Relaxed structures from a DFT study of S on Se's site in free-standing monolayer 1T-HfSe2

They can include metastable forms and reference structures, such as a clean host or a free molecule. Learned potentials proposed many of the starting structures, and made any amorphous part.

A slab (Hf36SSe71, charge +2), relaxed in r2SCAN+rVV10:
108
Lattice="22.5286 0 0 -11.2643 19.5103 0 0 0 19" pbc="T T F"
Se 9.363 1.115 7.813
Se 13.158 1.115 7.811
Se 1.224 1.238 7.825
Se 21.281 1.237 7.827
Se -1.896 14.083 7.824
Se 1.889 14.082 7.825
Se -3.803 17.345 7.848
Se 3.796 17.345 7.847
Se -0.004 17.358 7.792
Se 3.668 4.3 7.942
Se 7.459 4.335 7.887
Se 15.062 4.336 7.885
Se 18.852 4.3 7.943
Se 11.259 4.353 7.867
Se -1.876 7.614 7.919
Se 1.867 7.613 7.92
Se 5.614 7.587 7.899
Se 9.373 7.599 7.906
Se 13.145 7.599 7.903
Se 16.906 7.587 7.895
Se -3.775 10.845 7.878
Se -0.004 10.839 7.871
Se 3.767 10.844 7.882
Se 7.519 10.854 7.931
Se 15 10.856 7.927
Se -5.686 14.089 7.889
Se 5.678 14.088 7.892
Se 5.498 1.044 7.954
Se 17.026 1.046 7.951
Se -0.007 4.479 7.977
Se 11.259 10.87 7.958
Se 9.405 14.127 8.01
Se 13.114 14.128 8.008
Se -7.585 17.417 8.034
Se 7.579 17.416 8.032
Se 11.259 17.402 8.163
Hf -1.875 16.259 9.343
Hf 1.868 16.259 9.343
Hf 7.566 0.022 9.367
Hf 11.261 0.011 9.353
Hf 14.957 0.022 9.364
Hf 9.379 3.279 9.423
Hf 13.141 3.28 9.421
Hf 11.26 6.511 9.444
Hf -1.88 9.788 9.447
Hf 1.872 9.789 9.449
Hf -3.746 12.993 9.417
Hf -0.004 13.03 9.386
Hf 3.739 12.993 9.42
Hf -5.61 16.184 9.431
Hf 5.603 16.186 9.43
Hf 5.605 3.268 9.465
Hf 16.912 3.271 9.466
Hf -3.763 6.55 9.455
Hf 3.755 6.549 9.457
Hf 7.498 6.505 9.455
Hf 15.021 6.507 9.452
Hf -0.004 6.594 9.532
Hf 9.382 9.744 9.491
Hf 13.137 9.745 9.488
Hf 5.635 9.768 9.465
Hf 16.885 9.769 9.46
Hf 7.515 12.991 9.524
Hf 15.005 12.992 9.52
Hf -1.819 3.364 9.585
Hf 1.806 3.363 9.578
Hf 11.26 12.983 9.567
Hf 9.39 16.221 9.617
Hf 13.131 16.221 9.616
Hf -7.321 19.391 9.719
Hf 7.316 19.393 9.714
Hf 11.261 19.486 9.888
Se 11.261 2.152 10.94
Se -0.004 15.21 10.923
Se -1.865 18.433 10.922
Se 1.86 18.433 10.921
S -0.004 2.249 11.004
Se 3.677 2.165 11.01
Se 7.507 2.152 10.968
Se 15.013 2.152 10.966
Se 18.84 2.165 11.013
Se 5.61 5.414 11.017
Se 9.377 5.407 10.997
Se 13.143 5.407 10.995
Se 16.909 5.417 11.015
Se 11.261 8.648 11.033
Se -3.751 8.688 11.016
Se 3.741 8.685 11.019
Se 7.49 8.657 11.026
Se 15.03 8.659 11.022
Se -0.005 8.777 11.047
Se -5.6 11.925 11.02
Se 5.591 11.924 11.024
Se -1.875 11.978 10.982
Se 1.866 11.977 10.984
Se -3.723 15.196 10.966
Se 3.716 15.197 10.967
Se -1.875 5.492 11.086
Se 1.863 5.489 11.085
Se 9.366 11.898 11.085
Se 13.155 11.898 11.082
Se -7.45 15.16 11.083
Se 7.442 15.161 11.085
Se -5.499 18.38 11.097
Se 5.494 18.382 11.093
Se 11.261 15.147 11.174
Se -9.312 18.445 11.208
Se 9.303 18.444 11.208

A slab (Hf36SSe71, charge +2), relaxed in r2SCAN+rVV10:
108
Lattice="22.5286 0 0 -11.2643 19.5103 0 0 0 19" pbc="T T F"
Se 1.89 1.077 7.926
Se 16.893 1.084 7.944
Se 20.64 1.077 7.92
Se 0 4.349 7.925
Se 3.749 4.332 7.95
Se 18.778 4.333 7.94
Se -1.879 7.588 7.95
Se 3.752 17.341 7.95
Se 7.508 17.339 7.944
Se 11.264 17.348 7.942
Se 5.633 1.084 7.956
Se 9.383 1.084 7.959
Se 13.138 1.084 7.953
Se 7.505 4.335 7.961
Se 11.26 4.335 7.959
Se 15.018 4.335 7.951
Se 1.879 7.588 7.953
Se 5.63 7.584 7.96
Se 9.384 7.586 7.962
Se 13.139 7.587 7.959
Se 16.895 7.586 7.953
Se -3.757 10.839 7.956
Se -0.001 10.837 7.956
Se 3.754 10.837 7.957
Se 7.507 10.837 7.959
Se 11.262 10.838 7.96
Se 15.017 10.839 7.959
Se -5.635 14.091 7.958
Se -1.88 14.09 7.957
Se 1.876 14.089 7.954
Se 5.631 14.088 7.953
Se 9.386 14.09 7.953
Se 13.139 14.092 7.956
Se -7.51 17.34 7.954
Se -3.758 17.343 7.959
Se -0.003 17.343 7.955
Hf -0.001 0.024 9.495
Hf 3.75 0.002 9.508
Hf 7.506 0 9.52
Hf 11.263 0 9.516
Hf 15.02 0 9.508
Hf 18.777 0.002 9.497
Hf -1.858 3.239 9.494
Hf 1.853 3.238 9.501
Hf 5.622 3.251 9.515
Hf 9.383 3.251 9.52
Hf 13.141 3.251 9.514
Hf 16.902 3.251 9.502
Hf -3.752 6.496 9.506
Hf -0.002 6.499 9.505
Hf 3.749 6.495 9.514
Hf 7.505 6.501 9.521
Hf 11.263 6.502 9.52
Hf 15.02 6.501 9.513
Hf -5.633 9.753 9.516
Hf -1.879 9.752 9.515
Hf 1.876 9.752 9.517
Hf 5.629 9.753 9.519
Hf 9.385 9.755 9.52
Hf 13.14 9.755 9.519
Hf -7.512 13.008 9.518
Hf -3.757 13.006 9.517
Hf -0.002 13.005 9.515
Hf 3.754 13.006 9.514
Hf 7.508 13.008 9.515
Hf 11.262 13.009 9.515
Hf -5.636 16.259 9.519
Hf -1.88 16.258 9.517
Hf 1.876 16.258 9.511
Hf 5.632 16.259 9.509
Hf 9.389 16.265 9.503
Hf 13.136 16.265 9.509
S -0.004 2.167 10.859
Se 3.733 2.169 11.067
Se 7.502 2.169 11.078
Se 11.265 2.167 11.076
Se 15.025 2.168 11.066
Se 18.789 2.168 11.057
Se -1.873 5.401 11.061
Se 1.867 5.402 11.066
Se 5.624 5.416 11.078
Se 9.384 5.418 11.08
Se 13.144 5.417 11.075
Se 16.901 5.414 11.068
Se -3.755 8.663 11.071
Se -0.003 8.663 11.071
Se 3.751 8.665 11.076
Se 7.506 8.67 11.08
Se 11.263 8.671 11.079
Se 15.019 8.668 11.075
Se -5.634 11.921 11.076
Se -1.879 11.92 11.075
Se 1.876 11.922 11.075
Se 5.631 11.924 11.075
Se 9.385 11.926 11.076
Se 13.139 11.924 11.077
Se -7.517 15.179 11.074
Se -3.757 15.174 11.077
Se 0 15.174 11.073
Se 3.755 15.176 11.07
Se 7.512 15.18 11.067
Se 11.26 15.182 11.07
Se -9.402 18.441 11.063
Se -5.64 18.429 11.075
Se -1.879 18.426 11.077
Se 1.879 18.426 11.071
Se 5.637 18.429 11.063
Se 9.395 18.441 11.057

A slab (Hf36SSe71, charge +2), relaxed in r2SCAN+rVV10:
108
Lattice="22.5286 0 0 -11.2643 19.5103 0 0 0 19" pbc="T T F"
Se 20.56 1.12 7.777
Se 1.932 1.178 7.802
Se -7.477 17.331 7.85
Se 11.218 17.268 7.789
Se 5.688 1.134 7.94
Se 16.807 1.131 7.911
Se 3.891 4.446 7.914
Se 18.711 4.368 7.934
Se 9.362 13.927 7.892
Se 13.133 14.027 7.932
Se -5.614 14.063 7.944
Se -3.723 17.344 7.944
Se 9.406 1.116 8.002
Se 13.124 1.1 7.999
Se -0.017 4.27 8.026
Se 11.224 4.368 8.037
Se 14.923 4.394 7.969
Se -1.874 7.567 8.017
Se 13.098 7.608 8.038
Se 16.886 7.586 8.01
Se -3.746 10.817 8.006
Se 0.008 10.825 8.03
Se 11.237 10.814 8.046
Se 15.008 10.806 8.003
Se -1.858 14.076 7.994
Se 1.886 14.084 8.021
Se 5.64 14.07 8.034
Se 0.014 17.347 7.998
Se 3.755 17.351 7.993
Se 7.536 17.384 7.975
Se 7.519 4.378 8.053
Se 1.896 7.583 8.057
Se 5.645 7.607 8.093
Se 9.366 7.603 8.092
Se 3.769 10.827 8.077
Se 7.501 10.823 8.086
Hf -11.22 19.502 9.093
Hf 2.113 3.379 9.288
Hf 9.394 16.016 9.251
Hf 18.674 0.098 9.394
Hf 20.525 3.242 9.441
Hf -9.353 16.247 9.397
Hf -7.472 19.49 9.406
Hf 16.815 3.298 9.473
Hf -7.488 13.008 9.502
Hf -3.743 12.999 9.541
Hf -5.611 16.246 9.461
Hf -1.868 16.25 9.538
Hf 5.624 16.272 9.529
Hf -3.743 19.492 9.504
Hf 14.965 0.015 9.554
Hf 5.727 3.241 9.594
Hf 9.413 3.256 9.604
Hf 13.115 3.269 9.573
Hf -0.013 6.489 9.568
Hf 11.251 6.516 9.634
Hf 14.996 6.518 9.576
Hf 18.742 6.526 9.571
Hf -1.879 9.746 9.578
Hf 13.154 9.736 9.601
Hf -5.635 9.766 9.565
Hf 1.854 9.765 9.601
Hf 11.321 12.944 9.577
Hf -0.006 13.007 9.582
Hf 3.731 13.02 9.59
Hf 7.463 12.961 9.637
Hf 1.876 16.261 9.561
Hf -0.018 19.507 9.559
Hf 7.522 6.512 9.674
Hf 3.779 6.577 9.656
Hf 5.629 9.763 9.661
Hf 9.39 9.75 9.668
Se -9.444 18.465 10.844
S -0.545 1.605 10.995
Se 3.662 2.151 10.984
Se 18.648 2.224 11.013
Se -7.535 15.214 11.012
Se 7.616 15.269 11.036
Se 11.222 15.278 10.963
Se -5.673 18.427 11.017
Se 7.495 2.125 11.136
Se 11.256 2.155 11.143
Se 15.002 2.181 11.093
Se -1.882 5.316 11.078
Se 1.87 5.292 11.067
Se 16.872 5.419 11.101
Se -0.014 8.63 11.143
Se -3.759 8.655 11.133
Se 15.024 8.686 11.145
Se -5.638 11.942 11.099
Se -1.888 11.92 11.125
Se 13.166 11.966 11.127
Se -3.781 15.189 11.07
Se -0.003 15.186 11.119
Se 3.783 15.212 11.122
Se -1.895 18.421 11.097
Se 1.885 18.433 11.121
Se 5.705 18.471 11.052
Se 9.572 19.125 11.149
Se 5.62 5.388 11.173
Se 9.393 5.405 11.196
Se 13.145 5.418 11.151
Se 3.729 8.676 11.209
Se 7.504 8.683 11.223
Se 11.282 8.682 11.193
Se 1.869 11.932 11.154
Se 5.622 11.959 11.198
Se 9.409 11.965 11.159

A slab (Hf36SSe71, charge +2), relaxed in r2SCAN+rVV10:
108
Lattice="22.5286 0 0 -11.2643 19.5103 0 0 0 19" pbc="T T F"
Se 1.891 1.076 7.919
Se 16.892 1.084 7.941
Se 20.641 1.077 7.916
Se 3.752 4.334 7.943
Se 18.779 4.335 7.937
Se 0.002 4.351 7.917
Se -1.88 7.592 7.948
Se 1.881 7.592 7.949
Se 7.509 17.338 7.944
Se 11.266 17.347 7.943
Se 5.636 1.084 7.952
Se 9.385 1.085 7.959
Se 13.139 1.085 7.954
Se 7.508 4.337 7.958
Se 11.262 4.338 7.96
Se 15.018 4.338 7.952
Se 5.632 7.587 7.958
Se 9.386 7.589 7.964
Se 13.14 7.59 7.963
Se 16.895 7.589 7.956
Se -3.757 10.841 7.962
Se 0 10.841 7.959
Se 3.756 10.839 7.959
Se 7.51 10.838 7.963
Se 11.264 10.838 7.966
Se 15.018 10.84 7.966
Se -5.633 14.09 7.965
Se -1.879 14.091 7.964
Se 1.876 14.089 7.959
Se 5.632 14.088 7.957
Se 9.389 14.089 7.957
Se 13.142 14.09 7.961
Se -7.507 17.339 7.954
Se -3.756 17.342 7.962
Se -0.003 17.342 7.959
Se 3.753 17.341 7.953
Hf -0.001 0.03 9.493
Hf 3.75 0.005 9.503
Hf 7.506 0.001 9.521
Hf 11.263 0.001 9.517
Hf 15.019 0.001 9.509
Hf 18.776 0.002 9.493
Hf -1.859 3.24 9.489
Hf 1.857 3.243 9.489
Hf 5.624 3.251 9.51
Hf 9.385 3.251 9.519
Hf 13.143 3.252 9.514
Hf 16.903 3.252 9.499
Hf -3.75 6.497 9.505
Hf 0.003 6.499 9.498
Hf 3.755 6.499 9.511
Hf 7.509 6.503 9.519
Hf 11.265 6.503 9.523
Hf 15.023 6.503 9.516
Hf -5.631 9.754 9.522
Hf -1.878 9.752 9.517
Hf 1.877 9.753 9.516
Hf 5.632 9.756 9.521
Hf 9.387 9.756 9.526
Hf 13.142 9.756 9.526
Hf -7.511 13.01 9.526
Hf -3.756 13.007 9.526
Hf -0.001 13.006 9.522
Hf 3.755 13.006 9.519
Hf 7.512 13.01 9.518
Hf 11.264 13.011 9.521
Hf -9.393 16.267 9.51
Hf -5.636 16.26 9.523
Hf -1.879 16.259 9.522
Hf 1.877 16.259 9.516
Hf 5.633 16.259 9.511
Hf 9.39 16.269 9.506
S -0.001 2.17 10.853
Se 3.733 2.172 11.06
Se 7.502 2.171 11.075
Se 11.266 2.169 11.076
Se 15.028 2.169 11.066
Se 18.792 2.17 11.052
Se -1.87 5.4 11.055
Se 1.868 5.401 11.059
Se 5.625 5.416 11.074
Se 9.384 5.419 11.08
Se 13.145 5.417 11.077
Se 16.903 5.413 11.068
Se -3.752 8.662 11.074
Se 0 8.661 11.07
Se 3.752 8.664 11.075
Se 7.507 8.669 11.082
Se 11.264 8.67 11.084
Se 15.021 8.667 11.081
Se -5.633 11.921 11.084
Se -1.876 11.92 11.081
Se 1.878 11.921 11.078
Se 5.632 11.924 11.079
Se 9.386 11.927 11.082
Se 13.14 11.925 11.084
Se -7.516 15.182 11.079
Se -3.756 15.177 11.083
Se 0.002 15.176 11.079
Se 3.758 15.178 11.075
Se 7.513 15.182 11.071
Se 11.262 15.184 11.074
Se -9.401 18.445 11.061
Se -5.64 18.433 11.074
Se -1.877 18.429 11.079
Se 1.881 18.429 11.073
Se 5.64 18.433 11.063
Se 9.395 18.444 11.056

A slab (Hf36SSe71), relaxed in r2SCAN+rVV10:
108
Lattice="22.5286 0 0 -11.2643 19.5103 0 0 0 19" pbc="T T F"
Se 1.891 1.075 7.914
Se 20.637 1.076 7.915
Se 3.756 4.336 7.943
Se 18.775 4.336 7.943
Se 0 4.353 7.916
Se 11.264 17.344 7.94
Se 5.639 1.085 7.953
Se 9.389 1.085 7.968
Se 13.139 1.085 7.968
Se 16.889 1.085 7.952
Se 7.512 4.337 7.965
Se 11.265 4.337 7.972
Se 15.018 4.337 7.965
Se -1.881 7.593 7.955
Se 1.881 7.593 7.955
Se 5.634 7.588 7.966
Se 9.388 7.587 7.973
Se 13.141 7.587 7.973
Se 16.894 7.587 7.966
Se -3.756 10.84 7.969
Se 0 10.841 7.968
Se 3.756 10.84 7.969
Se 7.51 10.838 7.971
Se 11.264 10.837 7.971
Se 15.019 10.838 7.971
Se -5.631 14.088 7.967
Se -1.877 14.091 7.971
Se 1.877 14.09 7.971
Se 5.631 14.089 7.967
Se 9.387 14.088 7.962
Se 13.141 14.089 7.961
Se -7.506 17.338 7.951
Se -3.753 17.342 7.965
Se 0 17.343 7.97
Se 3.753 17.341 7.965
Se 7.507 17.337 7.951
Hf 0.001 0.028 9.482
Hf 3.752 0.002 9.497
Hf 7.508 0 9.521
Hf 11.265 0 9.527
Hf 15.021 0 9.52
Hf 18.778 0.003 9.494
Hf -1.86 3.241 9.483
Hf 1.855 3.243 9.478
Hf 5.623 3.25 9.51
Hf 9.384 3.251 9.526
Hf 13.142 3.251 9.527
Hf 16.901 3.252 9.508
Hf -3.75 6.498 9.511
Hf 0.003 6.502 9.499
Hf 3.754 6.499 9.512
Hf 7.509 6.502 9.525
Hf 11.265 6.503 9.531
Hf 15.022 6.503 9.526
Hf -5.631 9.755 9.526
Hf -1.878 9.753 9.522
Hf 1.877 9.754 9.522
Hf 5.632 9.755 9.527
Hf 9.387 9.755 9.529
Hf 13.142 9.756 9.529
Hf -7.51 13.01 9.524
Hf -3.755 13.007 9.527
Hf 0 13.006 9.528
Hf 3.755 13.007 9.527
Hf 7.511 13.01 9.524
Hf 11.263 13.01 9.521
Hf -9.393 16.266 9.504
Hf -5.635 16.26 9.519
Hf -1.879 16.259 9.526
Hf 1.878 16.259 9.526
Hf 5.634 16.26 9.52
Hf 9.391 16.268 9.506
S 0.001 2.168 10.843
Se 3.73 2.17 11.051
Se 7.499 2.169 11.075
Se 11.265 2.168 11.083
Se 15.03 2.169 11.074
Se 18.799 2.169 11.052
Se -1.867 5.396 11.053
Se 1.867 5.396 11.053
Se 5.623 5.414 11.073
Se 9.383 5.418 11.084
Se 13.145 5.418 11.084
Se 16.905 5.413 11.072
Se -3.751 8.662 11.076
Se 0 8.659 11.071
Se 3.751 8.661 11.076
Se 7.508 8.67 11.084
Se 11.264 8.672 11.086
Se 15.022 8.67 11.083
Se -5.633 11.923 11.082
Se -1.878 11.92 11.082
Se 1.878 11.92 11.082
Se 5.634 11.923 11.082
Se 9.388 11.928 11.081
Se 13.141 11.927 11.081
Se -7.517 15.183 11.072
Se -3.758 15.177 11.08
Se 0 15.176 11.083
Se 3.759 15.177 11.081
Se 7.517 15.183 11.072
Se 11.265 15.185 11.068
Se -9.402 18.446 11.051
Se -5.643 18.432 11.068
Se -1.881 18.429 11.081
Se 1.881 18.428 11.081
Se 5.644 18.433 11.067
Se 9.401 18.446 11.051

A slab (Hf36SSe71, charge +1, net moment 1 μB), relaxed in r2SCAN+rVV10:
108
Lattice="22.5286 0 0 -11.2643 19.5103 0 0 0 19" pbc="T T F"
Se 1.891 1.074 7.92
Se 16.892 1.082 7.949
Se 20.639 1.075 7.919
Se 0.001 4.35 7.917
Se 3.753 4.333 7.942
Se 18.778 4.333 7.939
Se -1.88 7.592 7.95
Se 1.881 7.592 7.95
Se 11.265 17.344 7.947
Se 5.637 1.082 7.953
Se 9.387 1.082 7.963
Se 13.14 1.082 7.961
Se 7.509 4.335 7.959
Se 11.264 4.335 7.962
Se 15.019 4.336 7.956
Se 5.632 7.587 7.958
Se 9.387 7.588 7.964
Se 13.141 7.588 7.963
Se 16.896 7.588 7.957
Se -3.756 10.841 7.964
Se 0 10.841 7.962
Se 3.756 10.84 7.963
Se 7.51 10.839 7.966
Se 11.264 10.839 7.967
Se 15.019 10.84 7.966
Se -5.632 14.089 7.968
Se -1.878 14.09 7.968
Se 1.877 14.09 7.967
Se 5.632 14.089 7.965
Se 9.388 14.089 7.963
Se 13.141 14.09 7.964
Se -7.507 17.337 7.957
Se -3.754 17.34 7.966
Se -0.001 17.341 7.967
Se 3.754 17.34 7.962
Se 7.508 17.336 7.953
Hf 0 0.028 9.492
Hf 3.75 0.003 9.502
Hf 7.507 0 9.522
Hf 11.263 0 9.522
Hf 15.019 0 9.517
Hf 18.775 0.001 9.498
Hf -1.859 3.239 9.488
Hf 1.857 3.243 9.486
Hf 5.623 3.251 9.508
Hf 9.385 3.25 9.519
Hf 13.143 3.251 9.517
Hf 16.902 3.251 9.503
Hf -3.75 6.496 9.505
Hf 0.003 6.499 9.496
Hf 3.755 6.499 9.507
Hf 7.51 6.501 9.517
Hf 11.266 6.502 9.521
Hf 15.023 6.502 9.516
Hf -5.631 9.754 9.52
Hf -1.878 9.751 9.518
Hf 1.876 9.753 9.517
Hf 5.632 9.755 9.522
Hf 9.387 9.755 9.524
Hf 13.142 9.756 9.524
Hf -7.51 13.009 9.526
Hf -3.756 13.006 9.527
Hf -0.001 13.005 9.525
Hf 3.755 13.006 9.524
Hf 7.512 13.009 9.523
Hf 11.264 13.011 9.522
Hf -9.393 16.266 9.512
Hf -5.635 16.26 9.524
Hf -1.879 16.258 9.526
Hf 1.877 16.258 9.524
Hf 5.633 16.258 9.52
Hf 9.39 16.268 9.512
S 0 2.169 10.85
Se 3.733 2.172 11.057
Se 7.501 2.171 11.073
Se 11.265 2.169 11.077
Se 15.028 2.17 11.07
Se 18.795 2.17 11.054
Se -1.869 5.399 11.053
Se 1.868 5.4 11.054
Se 5.625 5.415 11.07
Se 9.384 5.418 11.077
Se 13.145 5.418 11.076
Se 16.904 5.414 11.067
Se -3.752 8.661 11.072
Se 0 8.66 11.068
Se 3.752 8.661 11.072
Se 7.508 8.668 11.079
Se 11.264 8.669 11.081
Se 15.021 8.667 11.078
Se -5.633 11.92 11.082
Se -1.877 11.918 11.08
Se 1.878 11.918 11.08
Se 5.633 11.921 11.08
Se 9.387 11.924 11.081
Se 13.141 11.923 11.082
Se -7.516 15.18 11.078
Se -3.757 15.175 11.083
Se 0.001 15.174 11.083
Se 3.758 15.175 11.08
Se 7.515 15.18 11.075
Se 11.264 15.182 11.075
Se -9.4 18.445 11.06
Se -5.641 18.432 11.073
Se -1.879 18.429 11.081
Se 1.88 18.429 11.079
Se 5.641 18.432 11.069
Se 9.398 18.444 11.058

A slab (Hf36SSe71), relaxed in HSE06:
108
Lattice="22.623 0 0 -11.3115 19.5921 0 0 0 19" pbc="T T F"
Se 1.899 1.081 7.921
Se 20.724 1.081 7.92
Se 0 4.369 7.92
Se 3.767 4.351 7.943
Se 18.856 4.352 7.943
Se 11.312 17.42 7.944
Se 5.66 1.088 7.953
Se 9.427 1.088 7.963
Se 13.196 1.088 7.963
Se 16.962 1.089 7.953
Se 7.541 4.354 7.958
Se 11.312 4.353 7.962
Se 15.083 4.354 7.959
Se -1.888 7.623 7.952
Se 1.888 7.624 7.952
Se 5.656 7.618 7.958
Se 9.426 7.619 7.962
Se 13.197 7.619 7.962
Se 16.967 7.619 7.959
Se -3.771 10.886 7.963
Se 0 10.886 7.962
Se 3.771 10.885 7.962
Se 7.541 10.885 7.962
Se 11.312 10.885 7.963
Se 15.082 10.885 7.963
Se -5.655 14.149 7.964
Se 5.655 14.149 7.962
Se -1.886 14.15 7.966
Se 1.885 14.15 7.965
Se 9.427 14.15 7.959
Se 13.196 14.151 7.96
Se -7.539 17.411 7.954
Se -3.77 17.414 7.964
Se 0 17.415 7.966
Se 3.769 17.415 7.963
Se 7.539 17.411 7.953
Hf 0.001 0.026 9.489
Hf 3.768 0.002 9.501
Hf 7.54 0 9.519
Hf 11.312 0 9.522
Hf 15.084 0 9.519
Hf 18.856 0.003 9.5
Hf -1.867 3.254 9.488
Hf 1.864 3.255 9.489
Hf 5.648 3.264 9.508
Hf 9.424 3.265 9.519
Hf 13.197 3.265 9.519
Hf 16.973 3.266 9.508
Hf -3.767 6.525 9.507
Hf 0.001 6.528 9.499
Hf 3.769 6.525 9.507
Hf 7.54 6.529 9.517
Hf 11.312 6.531 9.519
Hf 15.084 6.53 9.518
Hf -5.655 9.795 9.519
Hf -1.885 9.794 9.518
Hf 1.885 9.795 9.518
Hf 5.655 9.796 9.519
Hf 9.426 9.796 9.519
Hf 13.197 9.797 9.52
Hf -7.542 13.064 9.52
Hf -3.771 13.061 9.523
Hf 0 13.061 9.522
Hf 3.771 13.062 9.521
Hf 7.542 13.064 9.519
Hf 11.311 13.065 9.518
Hf -9.431 16.334 9.509
Hf -5.658 16.328 9.52
Hf -1.886 16.327 9.523
Hf 1.886 16.327 9.522
Hf 5.657 16.328 9.519
Hf 9.43 16.335 9.508
S -0.001 2.178 10.847
Se 3.749 2.18 11.057
Se 7.533 2.18 11.072
Se 11.312 2.179 11.077
Se 15.09 2.18 11.072
Se 18.874 2.18 11.056
Se -1.876 5.422 11.055
Se 1.877 5.423 11.056
Se 5.649 5.439 11.069
Se 9.424 5.442 11.076
Se 13.198 5.442 11.076
Se 16.974 5.439 11.069
Se -3.768 8.699 11.072
Se 0 8.698 11.069
Se 3.769 8.699 11.071
Se 7.54 8.706 11.075
Se 11.311 8.708 11.077
Se 15.083 8.706 11.076
Se -5.657 11.972 11.078
Se -1.885 11.97 11.078
Se 1.886 11.97 11.078
Se 5.657 11.972 11.077
Se 9.427 11.975 11.076
Se 13.196 11.975 11.077
Se -7.548 15.244 11.073
Se -3.773 15.239 11.079
Se 0 15.238 11.08
Se 3.773 15.239 11.078
Se 7.547 15.244 11.072
Se 11.311 15.246 11.07
Se -9.439 18.522 11.057
Se -5.664 18.509 11.071
Se -1.887 18.506 11.079
Se 1.887 18.505 11.078
Se 5.664 18.508 11.07
Se 9.439 18.522 11.057

A slab (Hf36SSe71, charge -1, net moment 1 μB), relaxed in r2SCAN+rVV10:
108
Lattice="22.5286 0 0 -11.2643 19.5103 0 0 0 19" pbc="T T F"
Se 1.889 1.076 7.92
Se 20.637 1.077 7.92
Se 3.751 4.335 7.944
Se 18.776 4.336 7.944
Se -0.001 4.352 7.912
Se -1.882 7.594 7.95
Se 5.637 1.084 7.955
Se 9.386 1.084 7.965
Se 13.141 1.085 7.966
Se 16.89 1.085 7.954
Se 7.509 4.338 7.955
Se 11.264 4.338 7.967
Se 15.019 4.338 7.955
Se 1.881 7.594 7.951
Se 5.632 7.59 7.96
Se 9.387 7.591 7.967
Se 13.14 7.59 7.966
Se 16.895 7.589 7.96
Se -3.757 10.843 7.96
Se -0.001 10.844 7.965
Se 3.756 10.842 7.961
Se 7.51 10.842 7.971
Se 11.264 10.842 7.966
Se 15.018 10.842 7.971
Se -5.634 14.092 7.969
Se -1.879 14.093 7.97
Se 1.876 14.092 7.969
Se 5.633 14.091 7.97
Se 9.387 14.092 7.968
Se 13.141 14.092 7.969
Se -7.509 17.338 7.954
Se -3.756 17.343 7.969
Se -0.001 17.344 7.965
Se 3.753 17.343 7.969
Se 7.507 17.338 7.953
Se 11.263 17.346 7.952
Hf -0.004 0.028 9.49
Hf 3.747 0.003 9.502
Hf 7.505 0.001 9.523
Hf 11.262 0.002 9.524
Hf 15.018 0.001 9.523
Hf 18.774 0.005 9.502
Hf -1.858 3.243 9.487
Hf 1.855 3.243 9.486
Hf 5.621 3.25 9.507
Hf 9.383 3.252 9.52
Hf 13.142 3.252 9.521
Hf 16.902 3.253 9.509
Hf -3.75 6.498 9.507
Hf 0.003 6.501 9.496
Hf 3.754 6.499 9.507
Hf 7.508 6.501 9.519
Hf 11.265 6.504 9.523
Hf 15.022 6.503 9.519
Hf -5.633 9.754 9.522
Hf -1.879 9.753 9.517
Hf 1.876 9.754 9.518
Hf 5.631 9.756 9.524
Hf 9.386 9.755 9.527
Hf 13.141 9.756 9.527
Hf -7.511 13.01 9.528
Hf -3.756 13.007 9.527
Hf -0.002 13.006 9.525
Hf 3.754 13.007 9.526
Hf 7.51 13.01 9.528
Hf 11.263 13.011 9.528
Hf -9.393 16.267 9.516
Hf -5.635 16.261 9.526
Hf -1.879 16.26 9.527
Hf 1.877 16.259 9.527
Hf 5.633 16.261 9.524
Hf 9.39 16.268 9.515
S -0.002 2.168 10.85
Se 3.73 2.172 11.062
Se 7.499 2.17 11.072
Se 11.263 2.17 11.084
Se 15.027 2.171 11.072
Se 18.796 2.171 11.062
Se -1.869 5.399 11.053
Se 1.867 5.399 11.055
Se 5.622 5.414 11.069
Se 9.383 5.418 11.079
Se 13.142 5.418 11.078
Se 16.904 5.415 11.07
Se -3.752 8.66 11.071
Se -0.001 8.66 11.073
Se 3.75 8.66 11.071
Se 7.507 8.667 11.085
Se 11.263 8.668 11.082
Se 15.021 8.667 11.085
Se -5.634 11.92 11.083
Se -1.878 11.918 11.081
Se 1.875 11.918 11.08
Se 5.632 11.921 11.084
Se 9.386 11.924 11.085
Se 13.141 11.924 11.085
Se -7.517 15.18 11.079
Se -3.758 15.175 11.088
Se -0.001 15.173 11.082
Se 3.756 15.175 11.088
Se 7.514 15.181 11.078
Se 11.263 15.184 11.084
Se -9.402 18.447 11.06
Se -5.642 18.433 11.074
Se -1.881 18.429 11.081
Se 1.879 18.429 11.082
Se 5.64 18.432 11.073
Se 9.399 18.447 11.061
